Orthorhombic V15W from first principles

The starting structure is a guess, made by putting other elements into another crystal's structure, and relaxing or resizing it with learned potentials.

Structure relaxed by r2SCAN in our DFT code. Relaxed separately: PBEsol (our DFT code), the machine-learned potential PET-MAD-S 1.6 and the hybrid HSE06 (our DFT code).

Computing times, on virtual CPUs of a shared AMD EPYC server
Method | k-points | One run
r2SCAN (our DFT code) | 6×6×4 | 96 s on 1 CPU
r2SCAN (VASP) | 6×6×4 | not given
PBEsol (our DFT code) | 6×6×4 | 80 s on 1 CPU
r2SCAN+D3(BJ)-ATM+SOC (our DFT code) | 6×6×4 | 2.6 min on 4 CPUs
HSE06 (our DFT code) | 6×6×4 | 78 s on 8 CPUs
PET-MAD-S 1.6 | n/a | under 1 s on 1 CPU
One run is the wall time to compute the 16-atom cell from scratch, at fixed geometry with those k-points, plus any analysis of its bands, orbitals and charges, which differs between methods.

HSE06 tends to make a metal's bands too wide and its moments too large, so a GGA is often nearer to measurement. The density of states is a broadened average over interpolated bands, and can be 20% or more from the value at the Fermi level itself.

Method | Formation energy (eV/atom) | Bulk modulus (GPa) | Density of states within 0.4 eV of E_F (states/eV per atom)
r2SCAN | −0.010 | n/a | 1.55
PBEsol | −0.012 | 205 | 1.56
PET-MAD-S 1.6 | −0.011 | 131 | n/a
HSE06 | −0.021 | n/a | 1.06

At 0 K, PBEsol finds no imaginary vibration at the zone centre.

The crystal is orthorhombic (Cmmm). Its primitive cell in extended XYZ format, in Å:
16
Lattice="2.9902 -4.2493 0 2.9902 4.2493 0 0 0 8.4523" pbc="T T T"
V 0 0 0
V 2.99 0 0
V 2.99 0 4.226
V 1.495 2.125 0
V 1.495 -2.125 0
V 1.495 2.125 4.226
V 1.495 -2.125 4.226
V 2.99 -2.106 2.076
V 2.99 2.106 6.376
V 2.99 2.106 2.076
V 2.99 -2.106 6.376
V 1.504 0 2.087
V 4.476 0 6.365
V 4.476 0 2.087
V 1.504 0 6.365
W 0 0 4.226